Relaxed structures from a DFT study of Ge on C's site at the double Shockley stacking fault (6,2) on (0001) in SiC (P63mc); 4H polytype

They can include metastable forms, forms that only their symmetry keeps from distorting, and reference structures, such as a clean host or a free molecule. Many lattices were held, and may come from another functional. Learned potentials proposed many of the starting structures, and made any amorphous part.

A periodic cell with the fault and a point defect at one site (143 C, 1 Ge and 144 Si atoms), relaxed in r2SCAN:
288
Lattice="9.2277 -5.3276 0 0 10.6552 0 -1.538 0.8879 30.1994" pbc="T T T"
Si 4.613 -2.664 -0.001
Si 7.689 -2.664 0
Si -0.001 0 0
Si 3.075 0 0
Si 6.151 0 -0.001
Si 1.537 2.664 0
Si 4.613 2.664 0
Si 7.689 2.664 -0.001
Si -0.001 5.328 0
Si 3.076 5.328 0
Si 6.151 5.328 -0.001
Si 1.537 7.991 -0.001
C 4.613 -2.664 1.881
C 7.688 -2.664 1.884
C 3.076 -0.001 1.884
C 6.15 0 1.882
C 1.537 2.664 1.883
C 4.614 2.664 1.884
C 7.689 2.664 1.881
C -0.001 5.328 1.884
C 3.076 5.328 1.884
C 6.152 5.328 1.881
C 1.537 7.99 1.881
C 0 10.654 1.884
Si 7.689 -4.44 2.513
Si 6.149 -1.775 2.512
Si 1.537 0.888 2.513
Si 4.613 0.888 2.513
Si 7.687 0.889 2.512
Si -0.001 3.552 2.513
Si 3.076 3.552 2.512
Si 6.153 3.553 2.512
Si 1.537 6.216 2.513
Si 4.615 6.216 2.512
Si 0 8.877 2.512
Si 3.075 8.877 2.512
C 7.689 -4.44 4.403
C 6.147 -1.773 4.4
C 1.537 0.886 4.402
C 4.613 0.888 4.403
C 7.685 0.89 4.4
C -0.002 3.553 4.402
C 3.076 3.552 4.402
C 6.154 3.554 4.401
C 1.537 6.215 4.403
C 4.617 6.217 4.4
C 0 8.875 4.4
C 3.074 8.875 4.401
Si 4.613 -2.664 5.028
Si 7.683 -2.661 5.02
Si 3.075 -0.006 5.02
Si 6.149 0.001 5.029
Si 1.537 2.664 5.023
Si 4.618 2.667 5.02
Si 7.689 2.664 5.028
Si -0.007 5.331 5.02
Si 3.08 5.331 5.02
Si 6.152 5.329 5.029
Si 1.537 7.99 5.029
Si -0.001 10.649 5.02
C 4.612 -2.664 6.915
C 7.677 -2.659 6.899
C 3.076 -0.012 6.899
C 6.15 0.001 6.916
C 1.537 2.664 6.912
C 4.624 2.668 6.899
C 7.688 2.664 6.915
C -0.011 5.335 6.899
C 3.084 5.335 6.899
C 6.151 5.328 6.916
C 1.537 7.991 6.916
C -0.003 10.643 6.899
Si 1.537 -0.888 7.544
Si 4.614 -0.89 7.548
Si 7.688 -0.888 7.544
Si -0.028 1.761 7.506
Si 3.101 1.761 7.506
Si 6.153 1.776 7.548
Si 4.612 4.44 7.544
Si 7.687 4.437 7.548
Si 1.537 4.47 7.506
Si -0.003 7.106 7.548
Si 3.076 7.106 7.548
Si 6.147 7.103 7.548
C 4.615 -0.891 9.443
C 7.689 -0.888 9.443
C -0.04 1.753 9.378
C 3.115 1.753 9.378
C 6.155 1.775 9.443
C 4.613 4.44 9.443
C 7.687 4.437 9.443
C 1.537 4.485 9.377
C -0.002 7.107 9.443
C 3.077 7.107 9.443
C 6.147 7.103 9.443
C 1.537 9.767 9.443
Si 1.537 2.664 9.789
Si 4.613 -2.664 10.074
Si 7.682 -2.662 10.069
Si 3.077 -0.007 10.069
Si 6.149 0.001 10.074
Si 4.62 2.666 10.069
Si 7.689 2.664 10.074
Si -0.006 5.332 10.069
Si 3.08 5.332 10.069
Si 6.153 5.328 10.074
Si 1.537 7.989 10.074
Si -0.002 10.648 10.069
C 4.614 -2.664 11.964
C 7.613 -2.661 11.966
C 3.111 -0.069 11.966
C 6.144 0.004 11.966
Ge 1.537 2.663 11.956
C 4.69 2.667 11.967
C 7.689 2.663 11.964
C 6.159 5.331 11.966
C -0.042 5.392 11.966
C 3.117 5.391 11.967
C 1.537 7.982 11.966
C -0.036 10.587 11.967
Si 7.691 -4.439 12.599
Si 6.11 -1.767 12.597
Si 4.613 0.888 12.599
Si 7.661 0.918 12.597
Si 6.193 3.561 12.597
Si 1.538 6.213 12.599
Si 4.642 6.246 12.597
Si -0.013 8.838 12.597
Si 3.088 8.838 12.597
Si 1.538 0.632 12.691
Si -0.221 3.679 12.691
Si 3.296 3.678 12.691
C 7.694 -4.438 14.488
C 6.143 -1.769 14.493
C 4.611 0.889 14.489
C 7.679 0.891 14.493
C 6.161 3.559 14.493
C 1.538 6.211 14.488
C 4.625 6.219 14.493
C 0.002 8.867 14.493
C 3.074 8.867 14.493
C 1.539 0.838 14.556
C -0.042 3.575 14.557
C 3.119 3.575 14.557
Si 6.157 -3.545 15.121
Si 4.606 -0.888 15.121
Si -0.003 1.773 15.127
Si 3.08 1.773 15.127
Si 6.148 1.782 15.121
Si 1.538 4.443 15.127
Si 7.698 4.44 15.121
Si -0.004 7.095 15.121
Si 3.08 7.095 15.121
Si 7.662 -0.872 15.16
Si 4.643 4.455 15.16
Si 1.538 9.734 15.16
C 6.157 -3.549 17.009
C 4.61 -0.887 17.009
C 7.675 -0.88 17.035
C 0 1.775 17.014
C 3.078 1.775 17.014
C 6.149 1.778 17.009
C 1.539 4.439 17.014
C 4.631 4.448 17.035
C 7.696 4.44 17.009
C 0 7.097 17.009
C 3.078 7.097 17.009
C 1.539 9.748 17.035
Si 4.615 -2.665 17.634
Si 7.69 -2.662 17.642
Si 0.003 -0.003 17.641
Si 3.075 -0.003 17.642
Si 6.142 0.005 17.647
Si 1.539 2.663 17.637
Si 4.616 2.666 17.642
Si 7.691 2.663 17.634
Si -0.002 5.326 17.642
Si 3.08 5.325 17.641
Si 6.163 5.333 17.647
Si 1.539 7.978 17.647
C 4.614 -2.665 19.521
C 7.69 -2.664 19.526
C 0.001 -0.001 19.526
C 3.076 -0.001 19.526
C 6.147 0.002 19.529
C 1.539 2.663 19.523
C 4.615 2.663 19.526
C 7.69 2.663 19.521
C 0 5.327 19.526
C 3.077 5.326 19.526
C 6.158 5.33 19.529
C 1.539 7.984 19.529
Si 6.151 -1.776 20.148
Si 1.538 0.888 20.149
Si 7.689 0.888 20.148
Si 0.001 3.551 20.149
Si 3.076 3.551 20.149
Si 6.153 3.552 20.148
Si 4.616 6.215 20.148
Si 0.001 8.877 20.148
Si 3.076 8.877 20.148
Si 7.693 -4.439 20.152
Si 4.612 0.889 20.152
Si 1.539 6.212 20.152
C 7.691 -4.439 22.035
C 6.151 -1.776 22.032
C 1.538 0.888 22.033
C 4.612 0.888 22.035
C 7.689 0.888 22.032
C 0 3.551 22.033
C 3.075 3.551 22.033
C 6.152 3.552 22.032
C 1.538 6.214 22.035
C 4.614 6.216 22.032
C -0.001 8.879 22.032
C 3.076 8.878 22.032
Si 6.152 -3.552 22.662
Si 1.538 -0.888 22.661
Si 4.613 -0.888 22.662
Si 7.689 -0.888 22.662
Si 0 1.776 22.663
Si 3.075 1.776 22.663
Si 6.151 1.776 22.662
Si 1.537 4.439 22.663
Si 4.614 4.44 22.661
Si 7.69 4.44 22.662
Si 0 7.103 22.662
Si 3.076 7.103 22.662
C 6.151 -3.552 24.552
C 1.537 -0.888 24.551
C 4.613 -0.888 24.552
C 7.689 -0.888 24.552
C 0 1.776 24.553
C 3.075 1.776 24.552
C 6.151 1.776 24.552
C 1.537 4.439 24.552
C 4.613 4.44 24.551
C 7.689 4.44 24.552
C -0.001 7.103 24.552
C 3.075 7.103 24.552
Si 7.689 -4.44 25.174
Si 3.075 -1.776 25.174
Si 6.151 -1.776 25.174
Si 1.537 0.888 25.174
Si 4.613 0.888 25.174
Si 7.689 0.888 25.174
Si -0.001 3.552 25.175
Si 3.075 3.552 25.174
Si 6.151 3.552 25.174
Si 1.537 6.215 25.174
Si 4.614 6.215 25.174
Si -0.001 8.879 25.174
C 7.689 -4.44 27.058
C 3.075 -1.776 27.058
C 6.151 -1.776 27.057
C 1.537 0.888 27.057
C 4.613 0.888 27.058
C 7.689 0.888 27.057
C -0.001 3.552 27.058
C 3.075 3.552 27.057
C 6.151 3.552 27.058
C 1.537 6.215 27.058
C 4.613 6.216 27.057
C -0.001 8.879 27.058
Si 4.613 -2.664 27.687
Si 7.689 -2.664 27.687
Si -0.001 0 27.687
Si 3.075 0 27.687
Si 6.151 0 27.687
Si 1.537 2.664 27.688
Si 4.613 2.664 27.687
Si 7.689 2.664 27.687
Si -0.001 5.328 27.687
Si 3.075 5.327 27.687
Si 6.151 5.328 27.687
Si 1.537 7.991 27.687
C 4.613 -2.664 29.576
C 7.689 -2.664 29.577
C -0.001 0 29.577
C 3.075 0 29.576
C 6.151 0 29.577
C 1.537 2.664 29.577
C 4.613 2.664 29.576
C 7.689 2.663 29.577
C -0.001 5.328 29.577
C 3.075 5.328 29.577
C 6.152 5.327 29.576
C 1.537 7.991 29.576

A periodic cell with the fault and a point defect at one site (143 C, 1 Ge and 144 Si atoms), relaxed in r2SCAN:
288
Lattice="9.2277 -5.3276 0 0 10.6552 0 -1.538 0.8879 30.1994" pbc="T T T"
Si 7.648 -2.652 0.011
Si 0.007 0.004 0.01
Si 6.146 0.004 0.01
Si 9.197 0.031 0.011
Si 7.733 2.676 0.011
Si 3.077 5.32 0.01
Si 6.184 5.359 0.011
Si 1.528 7.949 0.011
Si 4.626 7.949 0.011
Si 3.077 -0.256 0.109
Si 1.317 2.792 0.109
Si 4.837 2.792 0.109
C 7.681 -2.656 1.906
C 0.006 0.002 1.901
C 6.149 0.002 1.901
C 7.701 2.671 1.906
C -0.01 5.332 1.906
C 3.078 5.322 1.901
C 6.165 5.332 1.906
C 1.542 7.979 1.906
C 4.614 7.979 1.906
C 3.078 -0.049 1.97
C 1.497 2.688 1.97
C 4.657 2.688 1.971
Si 7.696 -4.432 2.539
Si 6.144 -1.777 2.539
Si 1.535 0.885 2.545
Si 4.62 0.885 2.545
Si 7.687 0.896 2.539
Si 3.077 3.556 2.545
Si 1.535 6.207 2.539
Si 4.621 6.207 2.539
Si 0.011 8.878 2.539
Si -0.028 3.569 2.578
Si 6.183 3.568 2.578
Si 3.077 8.845 2.578
C 7.695 -4.435 4.433
C 6.148 -1.776 4.433
C 1.54 0.888 4.436
C 4.615 0.888 4.436
C 7.688 0.892 4.433
C 3.078 3.551 4.436
C 1.537 6.21 4.433
C 4.618 6.21 4.433
C 0.008 8.879 4.433
C -0.014 3.561 4.457
C 6.169 3.56 4.457
C 3.078 8.861 4.457
Si 7.684 -2.662 5.066
Si 0.003 0.001 5.058
Si 3.078 -0.005 5.058
Si 6.152 0.001 5.058
Si 1.536 2.666 5.058
Si 4.619 2.666 5.058
Si 7.699 2.666 5.066
Si -0.004 5.333 5.066
Si 3.078 5.325 5.058
Si 6.159 5.332 5.066
Si 1.538 7.983 5.066
Si 4.617 7.983 5.066
C 4.617 -2.666 6.948
C 7.687 -2.664 6.948
C 0.001 0 6.943
C 3.077 -0.001 6.942
C 6.153 0 6.943
C 1.538 2.664 6.943
C 4.616 2.664 6.942
C 7.694 2.663 6.948
C 0 5.331 6.948
C 3.077 5.328 6.943
C 6.154 5.331 6.948
C 1.537 7.989 6.948
Si 6.153 -3.552 7.581
Si 1.539 -0.889 7.573
Si 4.615 -0.888 7.573
Si 7.69 -0.887 7.575
Si 0 1.776 7.573
Si 3.077 1.776 7.571
Si 6.154 1.776 7.573
Si 1.539 4.44 7.573
Si 4.615 4.44 7.573
Si 7.692 4.44 7.575
Si 0.001 7.104 7.581
Si 3.077 7.103 7.575
C 6.152 -3.552 9.468
C 1.538 -0.888 9.463
C 4.614 -0.888 9.463
C 7.69 -0.888 9.464
C 0 1.776 9.463
C 3.076 1.776 9.462
C 6.152 1.776 9.463
C 1.538 4.44 9.463
C 4.615 4.44 9.463
C 7.691 4.44 9.464
C 0.001 7.104 9.468
C 3.076 7.103 9.464
Si 4.614 -2.664 10.088
Si 7.691 -2.664 10.088
Si 0.001 0 10.086
Si 3.077 0 10.085
Si 6.152 0 10.086
Si 1.539 2.664 10.086
Si 4.614 2.664 10.086
Si 7.69 2.664 10.088
Si 0.001 5.327 10.088
Si 3.077 5.327 10.086
Si 6.152 5.327 10.088
Si 1.539 7.992 10.088
C 4.614 -2.663 11.971
C 7.691 -2.664 11.971
C 0.001 0 11.97
C 3.077 0 11.97
C 6.152 0 11.97
C 1.539 2.664 11.97
C 4.614 2.664 11.97
C 7.69 2.664 11.971
C 0.001 5.327 11.971
C 3.077 5.328 11.97
C 6.152 5.327 11.971
C 1.539 7.992 11.971
Si 7.69 -4.44 12.595
Si 3.077 -1.775 12.596
Si 6.153 -1.776 12.596
Si 1.539 0.888 12.595
Si 4.614 0.888 12.595
Si 7.69 0.888 12.595
Si 0.001 3.552 12.596
Si 3.077 3.552 12.595
Si 6.152 3.552 12.596
Si 1.539 6.216 12.595
Si 4.614 6.216 12.596
Si 0.001 8.88 12.595
C 7.69 -4.439 14.48
C 3.076 -1.775 14.48
C 6.153 -1.775 14.48
C 1.538 0.888 14.48
C 4.614 0.888 14.479
C 7.69 0.888 14.48
C 0.001 3.552 14.48
C 3.076 3.552 14.48
C 6.152 3.552 14.48
C 1.539 6.216 14.48
C 4.614 6.216 14.48
C 0.001 8.88 14.48
Si 6.152 -3.551 15.104
Si 1.538 -0.887 15.104
Si 4.614 -0.887 15.104
Si 7.69 -0.888 15.104
Si 0 1.776 15.104
Si 3.076 1.776 15.104
Si 6.152 1.776 15.104
Si 1.538 4.44 15.104
Si 4.614 4.44 15.104
Si 7.69 4.44 15.104
Si 0.001 7.104 15.104
Si 3.076 7.104 15.104
C 6.152 -3.551 16.988
C 1.538 -0.887 16.989
C 4.614 -0.887 16.988
C 7.69 -0.887 16.989
C 0 1.776 16.989
C 3.076 1.776 16.989
C 6.152 1.776 16.988
C 1.538 4.44 16.989
C 4.614 4.44 16.989
C 7.69 4.44 16.988
C 0 7.104 16.988
C 3.076 7.104 16.988
Si 4.614 -2.663 17.611
Si 7.689 -2.663 17.613
Si 0 0.001 17.613
Si 3.076 0.001 17.613
Si 6.152 0.001 17.612
Si 1.538 2.665 17.613
Si 4.614 2.664 17.613
Si 7.69 2.664 17.611
Si 0 5.329 17.613
Si 3.076 5.329 17.613
Si 6.152 5.328 17.612
Si 1.538 7.992 17.612
C 4.613 -2.662 19.494
C 7.688 -2.663 19.497
C -0.002 0.001 19.497
C 3.075 0.001 19.497
C 6.151 0.001 19.496
C 1.537 2.665 19.497
C 4.613 2.665 19.497
C 7.689 2.665 19.494
C -0.001 5.33 19.497
C 3.075 5.33 19.497
C 6.15 5.329 19.497
C 1.537 7.993 19.497
Si 7.687 -4.439 20.121
Si 3.076 -1.776 20.12
Si 6.149 -1.775 20.12
Si 1.537 0.888 20.12
Si 4.614 0.889 20.121
Si 7.688 0.891 20.12
Si -0.002 3.554 20.12
Si 3.075 3.554 20.12
Si 6.152 3.552 20.12
Si 1.537 6.218 20.121
Si 4.613 6.219 20.12
Si -0.003 8.879 20.12
C 6.146 -1.775 22.003
C 1.537 0.886 22.004
C 4.614 0.888 22.005
C 7.687 0.893 22.003
C -0.004 3.555 22.004
C 3.077 3.555 22.004
C 6.155 3.553 22.003
C 1.537 6.219 22.005
C 4.614 6.221 22.003
C 7.687 6.216 22.005
C -0.004 8.877 22.003
C 3.077 8.877 22.003
Si 6.152 -3.549 22.639
Si 4.611 -0.886 22.639
Si 7.68 -0.882 22.626
Si -0.004 1.776 22.629
Si 3.077 1.776 22.629
Si 6.149 1.779 22.639
Si 1.537 4.444 22.629
Si 4.621 4.446 22.626
Si 7.69 4.441 22.639
Si -0.002 7.103 22.639
Si 3.075 7.103 22.639
Si 1.537 9.759 22.626
C 6.155 -3.547 24.533
C 4.608 -0.886 24.533
C 7.67 -0.876 24.507
C -0.002 1.776 24.517
C 3.077 1.776 24.517
C 6.148 1.781 24.533
C 1.537 4.442 24.517
C 7.695 4.442 24.533
C 4.632 4.452 24.506
C -0.002 7.099 24.533
C 3.077 7.099 24.533
C 1.537 9.746 24.506
Si 1.537 0.861 25.11
Si -0.025 3.567 25.11
Si 3.1 3.567 25.11
Si 7.694 -4.436 25.159
Si 6.147 -1.77 25.155
Si 4.609 0.891 25.159
Si 7.683 0.89 25.155
Si 6.156 3.557 25.155
Si 1.538 6.211 25.159
Si 4.62 6.218 25.155
Si 0.002 8.874 25.155
Si 3.074 8.874 25.155
C 6.146 -1.769 27.044
C 1.538 0.844 26.973
C 7.682 0.89 27.044
C -0.038 3.574 26.973
C 3.114 3.574 26.973
C 6.158 3.558 27.044
C 4.622 6.218 27.044
C 0.003 8.872 27.044
C 3.074 8.872 27.044
C 7.697 -4.435 27.055
C 4.607 0.893 27.055
C 1.538 6.208 27.054
Si 1.538 2.664 27.404
Si 4.614 -2.663 27.68
Si 7.684 -2.653 27.677
Si 3.07 -0.009 27.677
Si 6.146 0.004 27.684
Si 4.62 2.674 27.677
Si 7.69 2.664 27.68
Si -0.011 5.328 27.677
Si 3.088 5.328 27.677
Si 6.158 5.331 27.684
Si 1.538 7.985 27.684
Si 0.006 10.646 27.677
C 4.615 -2.664 29.577
C 7.614 -2.654 29.581
C 3.106 -0.07 29.581
C 6.142 0.007 29.582
Ge 1.539 2.664 29.58
C 4.691 2.673 29.581
C 7.691 2.664 29.577
C 6.164 5.334 29.582
C -0.046 5.389 29.581
C 3.123 5.389 29.581
C 1.539 7.979 29.582
C -0.029 10.585 29.581

A periodic cell with the fault and a point defect at one site (143 C, 1 Ge and 144 Si atoms), relaxed in r2SCAN:
288
Lattice="9.2277 -5.3276 0 0 10.6552 0 -1.538 0.8879 30.1994" pbc="T T T"
Si 4.614 -2.664 0
Si 7.684 -2.662 -0.002
Si 3.078 -0.007 -0.002
Si 6.149 0.001 0.005
Si 9.223 0.004 -0.002
Si 4.62 2.665 -0.002
Si 7.69 2.663 0
Si 3.081 5.332 -0.002
Si 6.155 5.329 0.005
Si 9.226 5.321 -0.002
Si 1.538 7.988 0.005
C 4.614 -2.664 1.887
C 7.614 -2.662 1.895
C 3.113 -0.067 1.895
C 6.144 0.004 1.897
Ge 1.538 2.663 1.87
C 4.69 2.665 1.895
C 7.69 2.663 1.887
C 6.16 5.331 1.897
C -0.04 5.392 1.895
C 3.116 5.392 1.895
C 1.538 7.982 1.897
C -0.036 10.587 1.895
Si 7.692 -4.439 2.538
Si 6.11 -1.77 2.528
Si 4.612 0.888 2.539
Si 7.664 0.92 2.528
Si 6.194 3.557 2.528
Si 1.538 6.213 2.538
Si 4.64 6.248 2.528
Si -0.015 8.839 2.528
Si 3.092 8.839 2.528
Si 9.009 -1.65 2.619
Si 1.538 0.634 2.619
Si 3.295 3.678 2.619
C 7.697 -4.437 4.436
C 6.141 -1.773 4.428
C 4.607 0.891 4.436
C 7.682 0.894 4.429
C 6.162 3.554 4.428
C 1.538 6.207 4.436
C 4.622 6.222 4.428
C -0.002 8.868 4.428
C 3.078 8.868 4.428
C 1.538 0.838 4.487
C -0.042 3.576 4.486
C 3.118 3.575 4.486
Si 1.538 2.663 5.032
Si 4.614 -2.664 5.061
Si 7.67 -2.663 5.081
Si 3.085 -0.018 5.081
Si 6.148 0.002 5.056
Si 4.634 2.664 5.081
Si 7.69 2.663 5.062
Si -0.011 5.344 5.081
Si 3.087 5.343 5.081
Si 6.156 5.329 5.056
Si 1.538 7.986 5.056
Si -0.009 10.637 5.081
C 4.613 -2.664 6.948
C 6.152 -0.001 6.945
C 1.537 2.664 6.931
C 7.689 2.664 6.948
C 6.15 5.327 6.944
C 1.537 7.993 6.944
C 7.68 -2.668 6.959
C 3.083 -0.006 6.959
C 4.623 2.66 6.959
C -0.002 5.337 6.959
C 3.077 5.337 6.958
C -0.008 10.649 6.958
Si 4.619 -0.89 7.584
Si 7.688 -0.887 7.58
Si -0.001 1.776 7.574
Si 3.076 1.776 7.574
Si 6.156 1.772 7.584
Si 1.537 4.44 7.574
Si 4.614 4.44 7.58
Si 7.684 4.437 7.584
Si 0 7.109 7.584
Si 3.075 7.109 7.584
Si 6.147 7.1 7.584
Si 1.537 9.766 7.58
C 1.537 -0.888 9.469
C 4.616 -0.888 9.472
C 7.689 -0.887 9.469
C 0 1.777 9.465
C 3.075 1.777 9.465
C 6.154 1.774 9.472
C 1.537 4.439 9.465
C 4.613 4.44 9.469
C 7.686 4.439 9.472
C 0 7.107 9.472
C 3.075 7.107 9.472
C 6.149 7.102 9.472
Si 4.613 -2.663 10.095
Si 7.689 -2.664 10.09
Si -0.001 0.001 10.09
Si 3.076 0.001 10.09
Si 6.153 0 10.095
Si 1.538 2.664 10.09
Si 4.614 2.663 10.09
Si 7.689 2.664 10.096
Si 0 5.329 10.09
Si 3.075 5.329 10.09
Si 6.15 5.327 10.095
Si 1.537 7.994 10.095
C 4.614 -2.663 11.978
C 7.69 -2.664 11.975
C 0 0.001 11.975
C 3.077 0.001 11.975
C 6.153 0 11.978
C 1.538 2.664 11.975
C 4.614 2.664 11.975
C 7.69 2.664 11.978
C 0.001 5.328 11.975
C 3.076 5.328 11.975
C 6.152 5.328 11.978
C 1.538 7.993 11.978
Si 7.69 -4.439 12.601
Si 3.076 -1.775 12.602
Si 6.153 -1.776 12.601
Si 1.538 0.889 12.599
Si 4.614 0.889 12.601
Si 7.691 0.888 12.601
Si 0 3.552 12.6
Si 3.076 3.552 12.6
Si 6.152 3.552 12.602
Si 1.538 6.216 12.601
Si 4.614 6.216 12.602
Si 0 8.881 12.602
C 7.691 -4.439 14.485
C 3.077 -1.775 14.486
C 6.153 -1.775 14.486
C 1.539 0.889 14.484
C 4.615 0.889 14.485
C 7.691 0.888 14.486
C 0.001 3.553 14.484
C 3.077 3.553 14.484
C 6.153 3.552 14.486
C 1.539 6.216 14.485
C 4.615 6.216 14.486
C 0.001 8.881 14.486
Si 6.153 -3.551 15.109
Si 1.539 -0.887 15.11
Si 4.615 -0.887 15.11
Si 7.691 -0.887 15.11
Si 0.001 1.777 15.109
Si 3.077 1.777 15.109
Si 6.153 1.776 15.11
Si 1.539 4.44 15.109
Si 4.615 4.44 15.11
Si 7.691 4.44 15.109
Si 0.001 7.104 15.109
Si 3.077 7.104 15.11
C 6.153 -3.551 16.994
C 1.539 -0.887 16.994
C 4.615 -0.887 16.994
C 7.691 -0.887 16.994
C 0.001 1.777 16.994
C 3.077 1.777 16.993
C 6.153 1.776 16.994
C 1.539 4.44 16.994
C 4.615 4.441 16.994
C 7.691 4.441 16.994
C 0.001 7.104 16.994
C 3.077 7.104 16.994
Si 4.615 -2.663 17.618
Si 7.691 -2.663 17.618
Si 0.001 0.001 17.618
Si 3.077 0.001 17.618
Si 6.153 0.001 17.618
Si 1.539 2.665 17.618
Si 4.615 2.665 17.618
Si 7.691 2.665 17.618
Si 0.001 5.329 17.618
Si 3.077 5.329 17.618
Si 6.153 5.329 17.618
Si 1.539 7.992 17.618
C 4.614 -2.662 19.502
C 7.69 -2.662 19.503
C 0 0.001 19.503
C 3.076 0.001 19.502
C 6.152 0.001 19.503
C 1.539 2.665 19.503
C 4.614 2.665 19.502
C 7.69 2.665 19.502
C 0 5.329 19.503
C 3.076 5.329 19.503
C 6.152 5.329 19.502
C 1.538 7.993 19.502
Si 7.69 -4.438 20.127
Si 3.076 -1.774 20.125
Si 6.152 -1.774 20.127
Si 1.538 0.889 20.127
Si 4.614 0.89 20.126
Si 7.69 0.889 20.127
Si 0 3.553 20.126
Si 3.076 3.553 20.127
Si 6.152 3.553 20.125
Si 1.538 6.217 20.127
Si 4.614 6.217 20.126
Si 0 8.88 20.126
C 7.689 -4.439 22.011
C 3.075 -1.774 22.008
C 6.15 -1.774 22.011
C 1.538 0.889 22.011
C 4.613 0.89 22.009
C 7.689 0.89 22.011
C 0 3.553 22.01
C 3.076 3.554 22.011
C 6.151 3.553 22.008
C 1.538 6.218 22.011
C 4.614 6.217 22.009
C 0 8.88 22.009
Si 6.151 -3.55 22.64
Si 1.537 -0.889 22.639
Si 4.612 -0.885 22.639
Si 7.689 -0.886 22.639
Si 0 1.777 22.639
Si 3.076 1.777 22.64
Si 6.149 1.778 22.639
Si 1.538 4.441 22.639
Si 4.615 4.442 22.639
Si 7.69 4.439 22.639
Si -0.001 7.105 22.64
Si 3.077 7.106 22.639
C 6.152 -3.551 24.53
C 4.61 -0.884 24.528
C 7.688 -0.886 24.529
C 0 1.775 24.529
C 3.075 1.777 24.53
C 6.147 1.779 24.528
C 1.539 4.441 24.529
C 4.618 4.443 24.528
C 7.69 4.436 24.528
C 0 7.104 24.53
C 3.08 7.106 24.528
C 1.537 9.763 24.527
Si 6.146 -1.772 25.147
Si 1.538 0.882 25.147
Si 7.684 0.892 25.147
Si 0 3.553 25.15
Si 3.082 3.556 25.147
Si 1.544 6.219 25.147
Si 7.69 6.21 25.147
Si 3.076 -1.775 25.156
Si 4.612 0.89 25.156
Si 6.152 3.552 25.156
Si 4.615 6.217 25.156
Si 0 8.878 25.156
C 3.076 -1.776 27.043
C 6.14 -1.771 27.026
C 1.54 0.875 27.026
C 4.613 0.888 27.044
C 7.68 0.896 27.026
C 0 3.552 27.039
C 3.088 3.557 27.026
C 6.152 3.552 27.043
C 1.549 6.223 27.026
C 4.615 6.216 27.043
C 7.689 6.203 27.026
C 0 8.878 27.043
Si 7.663 -2.679 27.632
Si 1.565 2.648 27.632
Si 0 5.359 27.632
Si 0 -0.001 27.673
Si 3.078 -0.002 27.676
Si 6.151 0 27.673
Si 4.617 2.663 27.676
Si 7.689 2.666 27.676
Si 3.077 5.328 27.673
Si 6.15 5.325 27.676
Si 1.539 7.994 27.676
Si 4.611 7.991 27.676
C 7.65 -2.688 29.503
C 1.579 2.64 29.503
C 0 5.374 29.503
C 3.079 -0.003 29.571
C 6.151 0 29.572
C 4.618 2.663 29.571
C 7.689 2.667 29.571
C 3.077 5.328 29.572
C 6.15 5.325 29.571
C 1.539 7.994 29.571
C 4.611 7.99 29.571
C 0 10.654 29.572
Si 0 3.551 29.907
